Relaxed structures: amorphous Fe76B12Hf12

A learned potential made each cell by melting and quenching, and DFT then relaxed it at 0 K.

A cell of the glass, with its volume free (12 B, 76 Fe and 12 Hf atoms), relaxed in r2SCAN:
100
Lattice="10.6854 0 0 0 10.6854 0 0 0 10.6854" pbc="T T T"
B 9.478 9.937 0.036
Fe 2.062 0.755 0.314
B 5.707 6.398 0.274
Fe 7.743 6.943 0.298
Fe 7.632 0.492 0.445
Fe 0.305 4.375 0.507
B 0.683 2.352 0.835
Fe 4.423 4.661 0.888
Fe 10.123 6.639 0.959
Hf 3.815 7.63 0.991
Fe 10.125 0.707 1.312
Fe 4.113 1.876 1.253
Fe 6.746 4.76 1.338
Fe 6.416 8.895 1.281
Hf 0.967 8.969 1.286
Fe 1.874 6.011 1.564
Fe 8.856 8.866 1.568
Fe 3.55 10.15 1.645
Fe 7.008 2.381 1.819
Fe 8.951 4.906 2.035
Fe 5.883 6.796 2.388
Fe 5.79 0.355 2.463
Hf 2.275 3.458 2.48
B 0.243 5.14 2.488
Fe 1.553 0.722 2.645
Fe 10.513 2.972 2.651
Fe 8.306 0.447 2.896
Fe 8.206 7.091 3.052
Fe 3.882 5.717 3.247
Fe 10.659 7.172 3.163
Fe 2.367 7.742 3.415
Fe 4.733 8.817 3.393
B 2.761 9.733 3.415
Hf 5.132 3.125 3.495
Fe 6.923 5.07 3.627
Fe 10.025 9.416 3.712
Fe 7.21 9.208 3.833
Fe 3.897 0.634 4.046
Hf 8.395 3.023 3.987
Fe 1.471 5.474 4.19
Fe 10.332 1.149 4.311
Fe 9.702 5.344 4.396
Fe 6.063 7.333 4.75
Fe 6.626 1.238 4.771
Fe 1.968 1.943 4.813
Fe 1.398 10.185 4.839
Fe 3.026 4.012 5.188
Fe 5.158 5.101 5.333
Fe 9.002 7.847 5.446
Fe 0.26 3.476 5.532
Fe 3.317 6.546 5.512
Fe 0.956 7.628 5.481
Fe 3.395 8.958 5.47
Fe 8.52 10.549 5.469
Fe 5.636 10.058 5.697
Fe 7.651 5.754 5.754
B 10.409 9.366 5.957
Fe 4.686 2.34 6.125
Fe 6.774 3.462 6.092
B 8.944 4.136 6.083
B 7.224 8.752 6.153
Fe 3.12 0.589 6.398
Fe 8.814 2.127 6.417
Fe 9.922 5.773 6.82
Fe 5.284 7.723 6.904
Hf 0.268 0.906 7.027
Fe 1.579 5.419 6.972
Fe 2.128 2.792 7.269
Fe 1.756 9.384 7.251
Fe 3.735 4.536 7.495
Fe 5.816 5.487 7.551
Fe 10.618 7.855 7.645
Fe 8.89 9.557 7.575
B 6.533 9.283 7.725
Fe 3.064 7.475 7.761
Fe 4.379 9.855 7.838
Hf 6.902 1.136 7.938
Fe 8.089 4.111 8.025
Hf 7.811 7.129 8.048
B 6.005 3.445 8.215
Fe 0.014 3.863 8.212
B 9.24 2.345 8.373
Fe 4.358 2.126 8.503
Fe 2.499 0.703 8.712
Fe 9.217 0.546 9.253
B 4.803 4.134 9.301
Fe 5.502 7.936 9.388
Fe 0.569 9.944 9.409
Fe 0.452 1.911 9.541
Fe 3.991 6.047 9.522
Fe 9.33 5.56 9.603
Hf 1.261 6.631 9.603
Fe 6.636 5.084 9.696
Fe 2.832 9.105 9.684
Fe 7.527 9.32 9.708
Fe 9.661 8.16 9.807
Hf 2.51 3.504 9.977
Hf 5.057 10.68 10.274
Fe 5.879 2.687 10.411
Hf 8.809 3.019 10.64

A cell of the glass, with its volume free (12 B, 76 Fe and 12 Hf atoms), relaxed in r2SCAN:
100
Lattice="10.6849 0 0 0 10.6849 0 0 0 10.6849" pbc="T T T"
B 9.72 9.889 0.12
Fe 7.806 4.059 0.205
Fe 10.16 4.969 0.194
Fe 3.924 2.871 0.428
Hf 6.95 1.198 0.529
Hf 2.045 5.792 0.643
Fe 10.309 7.877 0.589
Fe 3.814 7.776 0.683
Fe 2.96 10.326 0.673
Fe 9.931 2.538 0.834
Fe 5.088 5.295 0.787
Fe 8.261 6.587 0.762
Fe 7.837 9.174 0.804
Fe 5.38 9.575 0.773
Fe 1.973 1.87 1.446
Fe 0.633 10.285 1.392
Fe 9.206 0.467 1.796
B 6.944 5.398 1.801
Fe 6.05 7.384 1.864
B 8.207 2.567 1.984
Fe 6.264 3.331 2.183
Fe 0.681 3.945 2.224
Hf 4.587 1.041 2.314
Fe 8.748 4.54 2.382
Fe 10.4 6.266 2.445
B 0.367 1.321 2.529
Hf 1.601 8.26 2.617
Fe 9.438 8.817 2.59
Hf 3.552 3.828 2.821
Fe 3.855 6.526 2.761
Fe 4.125 9.072 2.883
Fe 6.681 9.504 2.88
Fe 2.226 0.293 3.254
Fe 9.68 2.517 3.407
Fe 5.849 5.325 3.485
Hf 7.419 1.12 3.773
Hf 8.085 6.886 3.811
Fe 1.312 2.484 4.079
Fe 5.576 7.688 4.235
B 3.396 1.706 4.375
Hf 1.743 5.604 4.404
Hf 10.361 10.526 4.426
Fe 5.312 2.66 4.478
Fe 10.029 4.754 4.533
B 3.374 7.592 4.473
Fe 5.051 10.531 4.682
Fe 10.504 7.597 4.776
Hf 7.547 4.011 5.05
Fe 2.353 9.371 5.015
Fe 4.332 5.686 5.272
Fe 7.113 9.207 5.44
Fe 3.171 3.361 5.563
Fe 9.386 2.051 5.7
Fe 1.931 1.003 5.883
B 8.983 5.928 5.954
Fe 6.888 1.545 6.206
Fe 0.838 3.544 6.205
Fe 4.575 8.414 6.171
B 3.658 10.335 6.164
Fe 6.729 6.296 6.252
Fe 2.397 7.433 6.421
Fe 4.362 1.531 6.456
Fe 0.453 9.233 6.573
Fe 8.964 7.964 6.698
Fe 0.3 6.237 6.805
Fe 9.448 4.014 6.979
Fe 5.284 3.958 7.084
Fe 2.678 5.01 7.107
Fe 5.48 10.29 7.31
Fe 8.308 10.342 7.297
Fe 10.571 0.91 7.498
B 8.59 1.821 7.667
Fe 4.613 6.527 7.663
Fe 6.655 8.143 7.716
Fe 1.692 2.414 8.128
B 1.295 8.216 8.063
Fe 7.482 3.565 8.197
Hf 2.527 10.405 8.251
Fe 6.576 1.44 8.476
Fe 3.967 2.435 8.568
Hf 8.568 5.892 8.573
Fe 0.802 4.787 8.697
Fe 2.489 6.796 8.803
Fe 10.605 9.526 8.923
Fe 9.808 2.987 9.14
Fe 6.04 5.384 9.084
Fe 4.417 8.704 9.148
Fe 0.078 7.024 9.2
Fe 3.598 4.618 9.335
Fe 8.587 8.483 9.33
Fe 6.675 9.896 9.396
Fe 8.845 0.627 9.512
B 4.352 6.514 9.825
Fe 4.665 0.564 9.854
Fe 5.787 3.231 9.887
Fe 0.651 0.903 10.042
B 2.675 1.505 10.043
Fe 6.297 7.515 10.128
Fe 1.738 8.601 10.3
Fe 1.467 3.323 10.408

A cell of the glass, with its volume free (12 B, 76 Fe and 12 Hf atoms), relaxed in r2SCAN:
100
Lattice="10.6889 0 0 0 10.6889 0 0 0 10.6889" pbc="T T T"
Fe 4.031 7.268 0.626
Fe 1.985 10.61 0.641
Fe 1.244 3.871 0.695
Fe 6.457 7.859 0.717
Fe 4.701 10.293 0.69
Hf 5.924 2.179 0.833
Fe 5.773 5.042 0.808
Fe 8.469 1.155 1.233
Fe 8.044 5.9 1.368
B 1.08 1.824 1.505
Fe 3.168 2.062 1.541
Fe 8.669 8.813 1.536
Fe 6.767 10.221 1.945
Fe 0.449 8.719 2.015
Fe 3.561 4.282 2.081
Fe 7.648 3.613 2.21
Fe 10.2 4.637 2.224
Hf 1.821 6.25 2.151
Fe 2.854 8.916 2.231
Fe 10.528 0.28 2.412
Fe 5.127 8.688 2.67
B 6.588 5.327 2.8
Fe 4.741 6.286 2.769
Fe 4.846 0.691 2.913
Fe 9.694 6.966 2.923
Fe 2.199 0.503 3.013
Fe 7.193 7.442 3.03
B 8.538 0.082 3.094
Fe 9.535 2.374 3.193
Fe 1.394 3.328 3.209
Fe 7.138 1.555 3.282
Fe 5.469 3.498 3.361
Fe 8.506 5.115 3.801
B 0.614 7.671 3.85
Fe 9.512 9.233 4.126
Fe 3.427 2.275 4.155
Fe 6.923 9.7 4.27
Fe 0.531 5.561 4.481
Fe 1.227 9.569 4.488
Fe 2.495 7.468 4.664
Fe 0.662 1.312 4.825
Hf 3.491 5.079 4.835
Fe 5.383 7.558 4.847
Fe 6.348 5.441 4.874
Hf 3.921 9.832 4.914
Fe 7.519 3.24 5.038
Fe 5.755 1.202 5.057
Fe 10.252 3.421 5.31
Fe 8.018 7.409 5.251
Hf 8.595 0.856 5.637
Fe 10.472 7.662 5.756
B 3.885 1.588 5.95
Fe 2.084 3.168 6.061
Fe 5.064 3.346 6.116
Fe 8.919 5.304 6.088
Fe 6.192 9.178 6.497
Fe 0.03 10.185 6.516
Fe 2.245 0.473 6.572
B 6.887 4.557 6.689
Fe 1.935 8.664 6.721
B 5.254 5.329 6.756
Fe 4.133 7.228 6.824
Fe 8.552 9.074 6.861
Hf 1.248 5.982 7.138
Fe 4.885 0.269 7.195
Fe 6.587 1.87 7.226
Fe 6.741 6.737 7.3
Fe 8.504 3.215 7.402
B 3.784 9.28 7.376
Hf 0.176 2.116 7.701
Fe 3.554 4.89 7.806
Fe 9.158 6.899 7.8
B 7.994 5.143 8.029
B 7.101 10.517 8.097
Hf 3.53 2.295 8.183
Fe 0.083 8.436 8.387
Fe 10.003 4.76 8.492
Fe 9.289 10.657 8.499
Fe 2.912 7.848 8.793
Fe 1.049 10.531 8.847
Hf 6.124 3.919 8.875
Fe 1.534 4.01 8.945
Hf 5.516 8.734 9.067
Fe 3.32 10.421 9.114
Fe 5.571 0.872 9.332
Fe 7.926 1.704 9.264
Fe 8.316 8.507 9.328
Fe 4.852 6.125 9.426
Fe 7.42 6.276 9.712
Fe 1.851 1.91 10.086
Fe 2.327 5.883 10.092
B 3.821 1.337 10.435
Fe 3.769 3.784 10.417
Fe 7.347 10.358 10.387
Fe 10.37 1.406 10.62
Hf 8.898 3.749 10.594
Hf 10.214 6.657 10.614
B 3.357 9.021 10.591
Fe 10.196 9.679 10.611
Fe 1.555 8.236 10.65

A cell of the glass, with its volume free (12 B, 76 Fe and 12 Hf atoms), relaxed in r2SCAN:
100
Lattice="10.6953 0 0 0 10.6953 0 0 0 10.6953" pbc="T T T"
Fe 8.023 3.489 0.003
Fe 6.537 5.47 0.032
Fe 6.666 1.419 0.217
Fe 1.173 0.735 0.31
Fe 5.752 9.882 0.444
Fe 0.855 8.42 0.71
Hf 3.967 1.427 0.756
Hf 10.621 3.432 0.768
Fe 4.382 4.649 0.833
Fe 5.347 7.472 0.819
Fe 2.952 7.286 1.03
Fe 8.015 10.308 1.159
B 7.489 6.861 1.383
Fe 9.232 8.158 1.593
Fe 2.19 5.068 1.695
Fe 6.292 3.396 1.829
Fe 8.53 5.007 1.847
Fe 8.31 2.151 1.903
Fe 0.115 6.364 1.856
Fe 10.131 0.013 1.993
Fe 2.188 2.8 2.002
Fe 2.093 9.988 1.974
Fe 4.366 9.29 2.31
Fe 6.065 0.663 2.42
Fe 6.863 8.617 2.44
Fe 6.155 5.69 2.618
B 0.314 8.826 2.693
Fe 1.021 1.223 3.038
B 9.84 2.077 3.126
Fe 4.232 3.327 3.066
Fe 2.408 7.977 3.327
B 9.941 5.531 3.527
Fe 8.23 6.752 3.483
Fe 0.313 3.77 3.588
B 2.44 4.139 3.733
Fe 3.919 5.678 3.728
Hf 3.671 0.683 3.83
Fe 8.141 0.836 3.774
Fe 9.067 9.363 3.837
Fe 1.426 5.899 3.986
Fe 5.151 7.717 3.972
B 5.786 4.311 4.191
Fe 10.509 7.533 4.169
Fe 6.047 2.183 4.276
Hf 8.284 3.815 4.338
Fe 1.158 9.77 4.445
Fe 6.114 10.042 4.379
B 7.176 8.264 4.573
Fe 1.881 2.435 4.772
Fe 6.498 6.073 5.213
Fe 3.69 9.087 5.315
Hf 10.265 1.152 5.391
Fe 10.197 5.504 5.607
Hf 4.043 3.328 5.722
B 0.173 3.506 5.815
Fe 8.69 7.658 5.766
Fe 1.864 4.772 5.943
Fe 7.542 1.656 6.001
Fe 1.638 7.442 6
Fe 8.036 9.989 6.046
Fe 2.753 0.67 6.314
Fe 6.129 8.376 6.435
B 1.893 9.447 6.432
Fe 10.377 9.141 6.473
Hf 4.17 6.598 6.555
Hf 5.418 0.406 6.698
Fe 6.38 3.93 6.67
Fe 9.081 3.12 6.954
Fe 8.308 5.782 6.997
Fe 1.547 2.472 7.191
Fe 10.43 6.959 7.583
Fe 0.878 0.08 7.669
Fe 3.639 9.485 7.723
B 2.741 4.029 7.753
Fe 9.145 0.737 7.851
Fe 8.161 8.251 8.032
Fe 4.011 2.437 8.247
Hf 0.118 4.451 8.246
Fe 2.296 5.911 8.266
Fe 6.401 6.47 8.404
Fe 7.086 2.002 8.488
Fe 7.671 4.343 8.625
Fe 4.519 4.823 8.7
Hf 1.634 8.345 8.741
Fe 5.605 8.733 8.864
B 9.085 2.766 9.002
Fe 2.639 0.745 9.07
Fe 0.3 1.902 9.125
Fe 7.354 10.383 9.206
Fe 5.044 0.486 9.259
Fe 4.014 7.081 9.515
Hf 9.848 9.557 9.812
Fe 5.585 3.211 9.941
Fe 2.345 3.445 9.895
Hf 9.07 6.299 10.073
B 2.954 5.465 10.301
Fe 1.035 6.095 10.323
Fe 9.058 1.273 10.411
Fe 7.429 8.248 10.475
Fe 3.426 9.431 10.511
